Relaxed structures from a DFT study of interstitial O near the interface of amorphous HfO2 on amorphous In3GaZn2O8

They can include metastable forms and reference structures, such as a clean host or a free molecule. Learned potentials proposed many of the starting structures, and made any amorphous part.

A periodic cell (Ga20Hf80In60O321Zn40, charge +2), relaxed in HSE06:
521
Lattice="11 11 0 -11 11 0 0 0 26.6804" pbc="T T T"
O 4.358 5.797 0.325
In 1.716 9.252 0.288
O 4.332 16.766 0.329
In 1.724 20.242 0.263
O -5.944 11.014 0.526
O 5.038 11.045 0.553
O -7.518 8.28 0.72
O 3.481 8.3 0.727
Ga 0.826 4.077 0.754
Ga 0.834 15.082 0.752
O -0.497 5.395 0.926
O -0.485 16.399 0.908
In -1.357 1.824 0.956
In -1.361 12.828 0.956
O 0.403 7.79 1.133
Zn -5.933 12.87 1.103
Zn 5.054 12.912 1.105
O 0.419 18.782 1.111
O -3.972 5.31 1.439
Zn -4.093 7.401 1.429
Zn 6.908 7.411 1.415
O -3.972 16.321 1.413
O -3.569 9.67 1.474
O 7.436 9.665 1.459
O -2.142 7.362 1.585
O -2.134 18.359 1.562
In -1.376 9.401 1.805
In -1.388 20.404 1.787
O 0.603 2.589 1.919
O 0.711 10.21 1.932
In -9.098 11.94 1.931
O 0.59 13.601 1.906
O 0.697 21.213 1.897
O 1.943 5.074 1.952
In -6.146 9.52 1.968
In 4.84 9.529 1.972
In 1.886 11.949 1.969
O 1.937 16.056 1.992
In 3.663 6.534 2.1
In 3.66 17.523 2.109
Zn -3.783 11.414 2.294
Zn 7.209 11.42 2.261
In -2.108 16.279 2.328
In -2.102 5.274 2.359
Ga 0.736 6.463 2.411
O -7.439 13.149 2.43
O 3.548 13.169 2.427
Zn -5.073 15.131 2.405
Ga 0.736 17.463 2.397
O -1.761 11.414 2.483
O 9.228 11.415 2.485
O -4.556 13.286 2.506
O 6.423 13.289 2.527
Zn 5.943 15.145 2.475
O -1.831 3.211 2.774
O -5.623 7.627 2.761
O 5.383 7.636 2.759
O -1.837 14.221 2.766
O -7.887 10.408 2.921
O 3.112 10.417 2.966
Zn 3.02 3.823 3.245
O 2.129 7.351 3.278
Zn 3.02 14.82 3.299
O 2.115 18.361 3.272
O 4.606 5.041 3.429
O 5.783 10.707 3.547
O 4.596 16.045 3.464
O -5.23 10.716 3.556
O -0.494 16.945 3.65
O -0.511 5.99 3.665
In 1.552 9.238 3.744
In 1.526 20.257 3.692
Zn -6.796 11.848 3.846
Zn 4.25 11.877 3.812
O -0.723 9.12 3.912
O -0.752 20.095 3.879
In -0.003 3.333 4.003
Zn -3.239 13.433 3.96
Zn 7.766 13.431 3.966
In -0.011 14.421 3.974
O -3.113 5.639 4.241
O -3.093 16.648 4.222
O 0.647 1.269 4.316
O 0.656 12.338 4.288
In -1.043 11.148 4.518
In 9.926 11.113 4.523
In 5.767 6.582 4.638
O 1.842 3.991 4.732
In -5.243 6.601 4.665
In -1.774 7.408 4.661
In -1.77 18.386 4.659
O 1.852 14.944 4.812
O -3.73 8.111 4.874
O 7.271 8.099 4.895
O -2.976 11.687 4.953
O 7.998 11.682 4.955
In 6.629 9.942 5.326
In -4.362 9.957 5.326
O -7.56 12.308 5.503
O 3.493 12.372 5.464
O -1.211 3.66 5.64
O -1.19 14.726 5.636
O 3.853 6.882 5.733
O -9.168 9.33 5.745
O -3.916 14.09 5.676
O 7.051 14.106 5.673
O 3.816 17.927 5.68
Ga -2.916 4.658 5.84
O 1.861 9.169 5.808
Ga -2.909 15.663 5.83
In 2.599 5.232 6.195
In 1.542 12.303 6.207
In 2.601 16.284 6.217
O -6.258 9.709 6.326
O 4.727 9.729 6.337
In -9.493 12.085 6.261
O -4.687 16.488 6.304
O -4.695 5.527 6.353
Ga -7.664 8.491 6.516
O 10.613 11.024 6.541
O -0.278 11.064 6.517
O -1.094 18.913 6.536
O -1.134 7.946 6.552
Ga 3.396 8.438 6.575
Zn -5.504 14.581 6.814
Ga -6.76 11.401 6.898
Ga 4.256 11.446 6.861
In 7.61 12.445 6.943
Zn 5.499 14.617 6.869
Zn 0.291 9.186 6.954
In -3.374 12.437 6.968
Zn 0.298 20.174 6.974
O -3.53 10.367 7.202
O 7.402 10.386 7.221
O -2.196 5.302 7.439
O 0.995 5.493 7.438
O -5.441 12.559 7.374
O 5.555 12.597 7.413
O 3.817 4.201 7.458
O 3.821 15.269 7.498
O -2.222 16.334 7.457
O 1.01 16.547 7.464
In -0.436 15.018 7.641
In -0.454 3.945 7.661
O 2.723 11.387 7.85
O 0.826 2.228 7.919
Ga -1.88 7.035 7.914
O -8.262 11.266 7.929
O 0.861 13.322 7.923
Ga -1.852 18.071 7.938
O -1.954 2.314 8.091
O -1.888 13.321 8.051
Zn -4.549 17.033 8.105
Zn -4.642 6.064 8.167
O 2.804 19.126 8.248
O 2.992 8.116 8.403
In -0.65 11.599 8.533
In 10.276 11.583 8.583
O 7.541 7.58 8.728
O -3.47 7.55 8.753
O -4.66 15.06 8.751
O 6.336 15.105 8.822
O 0.523 9.752 8.871
O 0.445 20.765 8.868
Zn 1.345 6.606 8.973
Zn 1.463 17.749 8.954
In -3.927 9.631 9.072
In 7.02 9.682 9.101
O -0.638 7.008 9.266
O -0.589 18.049 9.294
In 2.646 9.974 9.424
Zn -5.589 12.297 9.383
Zn 5.404 12.338 9.418
Zn -8.896 12.921 9.36
Zn 2.129 13.052 9.37
In 4.335 4.394 9.494
In -8.432 9.777 9.545
In 4.318 15.501 9.532
O -5.869 10.357 9.598
O 4.938 10.41 9.598
O 5.327 6.357 9.711
O -1.936 10.053 9.726
O -3.714 12.338 9.661
In -2.971 14.41 9.704
In -2.988 3.356 9.772
O -0.964 4.234 9.806
O -5.735 6.457 9.832
O 9.012 10.063 9.76
O 7.261 12.249 9.769
O -0.968 15.278 9.769
O -7.031 13.408 9.884
O 3.985 13.499 9.905
O 2.682 5.595 10.145
Ga -0.465 8.766 10.248
O 2.663 16.687 10.214
Ga -0.531 19.82 10.264
O -0.599 1.219 10.532
In 3.724 7.365 10.452
O -0.552 12.22 10.489
O 1.292 7.847 10.68
O -8.723 11.443 10.743
O 2.312 11.52 10.747
O 1.347 19.07 10.727
Ga -1.211 5.89 10.787
Ga -1.231 16.937 10.769
In -4.015 7.04 11.005
In 6.943 7.044 11.01
O 6.572 9.065 11.122
In -2.496 11.653 11.142
In 3.756 18.215 11.13
O 1.621 2.965 11.193
O -2.999 5.272 11.181
O 1.641 14.016 11.204
O -3.017 16.272 11.152
O -1.801 7.654 11.332
O -4.229 9.089 11.268
In 8.513 11.6 11.287
O -1.888 18.672 11.313
O 3.471 9.102 11.477
O -7.379 9.182 11.524
Ga -5.776 10.127 11.546
In -0.387 14.066 11.523
In -0.403 3.03 11.645
Ga 5.093 10.108 11.572
O -2.449 13.733 11.736
O -2.5 2.722 11.791
Zn 0.73 11.36 11.8
Zn -10.28 11.379 11.852
In -7.472 12.896 11.93
In 3.567 12.957 11.938
In 2.045 4.807 12.025
O -0.151 9.632 12.038
O 4.019 4.033 12.074
O 4.009 15.091 12.137
In 2.016 15.866 12.058
O -0.25 20.682 12.071
O -0.125 5.27 12.185
O -5.582 11.89 12.227
O 5.379 11.879 12.244
O -0.148 16.274 12.156
O 5.25 6.765 12.438
O -5.618 6.755 12.547
In 1.52 8.366 12.667
In 1.28 19.357 12.8
Zn -2.935 4.239 12.942
In -2.073 8.958 12.9
Zn -2.933 15.216 12.896
O -2.88 10.899 12.992
O 8.043 10.709 13.071
In -1.952 19.792 13.075
O -0.244 1.464 13.18
Ga 4.994 5.095 13.165
O -0.095 12.503 13.161
O 2.573 17.635 13.157
Ga 4.97 16.104 13.287
O 2.075 6.395 13.425
O 5.167 9.815 13.588
O -8.425 11.96 13.554
O 2.62 12.057 13.61
O -5.751 9.863 13.684
O -4.596 15.111 13.757
O 6.392 15.109 13.815
Zn 5.774 7.986 13.927
O 1.257 15.057 13.934
O -0.364 18.547 13.869
O 1.169 3.812 13.961
O -3.236 7.711 14.007
Zn -5.107 8.034 13.992
O -3.344 18.652 14.02
O -0.112 7.742 14.108
Hf 6.285 11.389 14.228
Hf -4.666 11.462 14.223
Zn -7.606 10.353 14.325
O -1.705 4.606 14.386
Hf 0.165 5.517 14.375
Zn 3.382 10.392 14.389
O -1.714 15.438 14.399
Hf -0.075 16.652 14.372
O 2.487 8.693 14.485
Zn -1.351 11.867 14.475
O -8.776 8.78 14.646
Hf 1.263 13.245 14.6
Hf 1.133 1.919 14.721
Zn 9.675 11.694 14.726
O 4.309 5.271 14.901
O -0.787 8.781 14.869
O 4.309 16.314 15.021
O -5.824 12.935 15.074
O 5.208 12.941 15.112
O 0.063 9.851 15.183
Hf 3.118 6.917 15.313
Hf 3.122 18.011 15.339
O -10.569 10.911 15.399
O -2.924 11.41 15.377
Zn -2.663 6.76 15.543
O 7.95 11.381 15.479
Zn -2.783 17.732 15.572
O -0.635 2.371 15.699
O 4.896 7.875 15.68
O -6.114 7.994 15.661
O -0.456 13.233 15.675
Hf -5.194 14.909 15.734
Hf 5.826 14.905 15.789
O 1.439 16.959 15.795
O 1.574 5.753 15.947
O 5.549 10.665 16.064
O -0.921 5.974 16.195
O -5.139 10.794 16.193
O -8.57 13.349 16.233
O 2.462 13.474 16.203
O -1.048 16.938 16.218
O -4 5.456 16.349
O -7.893 10.725 16.276
O 2.78 10.843 16.253
O -3.496 13.793 16.314
Hf -1.735 3.896 16.397
O 7.497 13.827 16.396
Hf -1.694 14.786 16.425
O -4.112 16.467 16.376
Hf -9.631 9.737 16.686
Hf 4.252 12.213 16.82
Hf 1.365 9.533 16.899
Hf -6.667 12.221 16.851
O 7.628 7.954 17.045
O -3.35 7.941 17.059
O 2.429 7.85 17.219
Hf -5.19 8.94 17.198
Hf 5.775 8.908 17.177
O 2.466 18.834 17.244
Hf -3.217 11.902 17.303
O -6.342 14.395 17.311
O 4.642 14.37 17.337
Hf 7.802 11.983 17.385
O -0.225 19.295 17.378
O 0.12 4.102 17.598
O -0.222 8.211 17.55
O 0.138 15.092 17.555
Hf 0.631 17.439 17.639
Hf 0.597 6.317 17.682
O -1.518 10.681 17.691
O 9.467 10.715 17.696
Hf 2.021 3.316 17.904
Hf 2.008 14.321 17.93
O -2.366 15.643 18.149
O -2.326 4.696 18.191
O -1.759 13.094 18.211
O -1.767 2.095 18.309
Hf -3.898 6.023 18.329
O -5.047 12.288 18.317
O 5.907 12.255 18.273
Hf -3.916 17.012 18.339
Hf -1.979 19.835 18.336
O -5.686 7.399 18.419
Hf -1.99 8.81 18.404
O 5.308 7.399 18.451
O -6.503 9.904 18.517
O 4.446 9.887 18.507
O -3.786 10.035 18.517
O 7.182 10.048 18.468
O -9.709 10.681 18.475
O 1.242 10.602 18.569
O 2.165 5.168 18.742
O -7.631 12.902 18.681
O 3.328 12.86 18.663
O 2.166 16.189 18.694
O 0.901 2.147 19.13
O 0.875 13.118 19.116
Hf -0.506 0.574 19.254
Hf -0.551 11.577 19.273
O -5.021 15.807 19.309
O 5.992 15.785 19.267
Hf -7.366 8.157 19.404
Hf 5.231 13.988 19.432
Hf -0.966 14.695 19.425
Hf -0.941 3.685 19.456
O -0.305 5.872 19.542
O -2.662 7.181 19.518
Hf 3.691 8.155 19.515
Hf -5.755 14 19.454
O -0.319 16.877 19.477
O -2.653 18.2 19.477
O 1.513 18.728 19.735
O 1.574 7.745 19.817
Hf -5.105 10.703 20.036
Hf 5.872 10.709 20.007
O -0.983 20.494 19.995
O -1.018 9.507 20.056
Hf -8.494 11.684 20.095
Hf 2.473 11.697 20.128
O -4.17 13.449 20.512
O 6.82 13.415 20.482
Hf 1.529 16.794 20.63
O 3.632 17.556 20.642
O -1.156 1.949 20.732
O -2.3 4.502 20.724
Hf 1.549 5.789 20.672
O 3.664 6.513 20.682
O -8.277 9.719 20.739
O -6.48 12.037 20.724
O 4.499 12.041 20.718
O -1.2 12.978 20.7
O -2.317 15.532 20.685
O 2.717 9.761 20.813
O -5.93 9.027 20.897
O 5.052 9.03 20.918
O -10.349 11.19 21.008
O 0.607 11.217 21.039
O 0.47 15.006 21.016
O 0.49 4.001 21.056
O 4.31 14.693 21.135
Hf -1.7 17.359 21.127
Hf -1.696 6.337 21.17
Hf 0.707 9.092 21.224
O -6.673 14.688 21.176
Hf 0.712 20.08 21.188
O 7.305 10.614 21.343
O -3.677 10.633 21.383
O -8.684 12.93 21.72
O 2.283 12.955 21.732
O 0.115 6.989 21.896
O 0.113 17.991 21.858
Hf -3.498 14.496 21.996
Hf 7.476 14.47 21.982
Hf 0.338 2.156 22.092
O -2.953 7.612 22.107
Hf 0.288 13.169 22.101
O -2.949 18.619 22.091
Hf 4.401 16.5 22.224
Hf 4.407 5.486 22.281
O -4.582 5.202 22.383
O -4.575 16.217 22.397
O 2.26 16.642 22.521
O 2.265 5.642 22.566
Hf -7.09 9.139 22.602
Hf 3.887 9.173 22.652
Hf -2.776 9.525 22.668
Hf 8.215 9.536 22.653
Hf -6.832 13.146 22.665
Hf 4.146 13.165 22.663
O -0.762 9.396 22.825
O 1.971 19.565 22.815
O -0.772 20.409 22.79
O 1.959 8.576 22.857
O -2.133 5.371 23.081
O -6.777 11.032 23.119
O 4.205 11.069 23.141
O -2.125 16.36 23.051
O 6.187 13.356 23.25
O -2.127 2.63 23.285
O -6.19 7.371 23.26
O 4.784 7.397 23.286
O -4.786 13.363 23.253
O -2.074 13.621 23.264
O 4.038 15.059 23.624
O 0.608 0.681 23.723
O 0.59 11.697 23.737
O -6.957 15.035 23.666
O 0.42 3.25 23.828
Hf -3.734 6.59 23.807
Hf 1.348 6.873 23.849
O 0.439 14.272 23.823
Hf -3.712 17.591 23.799
Hf 1.364 17.87 23.82
O -2.372 10.915 24.249
O 8.617 10.924 24.241
O -3.71 8.651 24.266
O 7.3 8.651 24.254
Hf -1.286 4.217 24.56
O -7.788 12.811 24.564
O 3.213 12.854 24.58
Hf -1.275 15.23 24.552
Hf -0.48 10.254 24.709
Hf -3.446 12.699 24.667
Hf 7.529 12.714 24.684
Hf -0.483 21.255 24.684
O -7.243 9.198 24.844
O -0.064 5.913 24.925
O 3.754 9.232 24.863
O -4.855 11.206 24.943
O -0.052 16.922 24.901
O -5.24 5.805 25.005
O 5.768 5.822 24.989
O 6.139 11.199 24.955
O 2.822 17.31 25.034
O 2.815 6.317 25.063
O 0.6 19.515 25.235
Hf 1.176 1.902 25.266
O 0.596 8.511 25.263
Hf -6.863 11.113 25.266
Hf 4.131 11.149 25.294
Hf 1.169 12.914 25.273
O -2.959 3.512 25.5
O -2.581 6.254 25.486
O -2.969 14.517 25.456
O -2.558 17.24 25.467
Hf 3.843 4.353 25.628
Hf -6.502 7.393 25.602
Hf 4.502 7.409 25.589
Hf 3.854 15.335 25.596
Hf -3.699 9.9 26.082
Hf 7.313 9.896 26.066
O -0.146 0.574 26.193
O -0.404 3.126 26.215
O -1.697 9.158 26.227
O -0.146 11.577 26.212
O -0.412 14.13 26.203
O -1.688 20.155 26.208
O 2.163 3.51 26.286
Zn -4.239 4.694 26.317
O 2.161 14.532 26.28
Zn -4.239 15.693 26.292
Hf -0.972 7.116 26.376
O -5.74 14.215 26.438
O 5.279 14.18 26.375
Hf -0.954 18.122 26.355
O 6.056 8.315 26.543
O -8.613 11.291 26.511
O 2.378 11.309 26.523
O -4.944 8.303 26.556
O -3.041 11.974 26.626
O 7.958 11.965 26.635
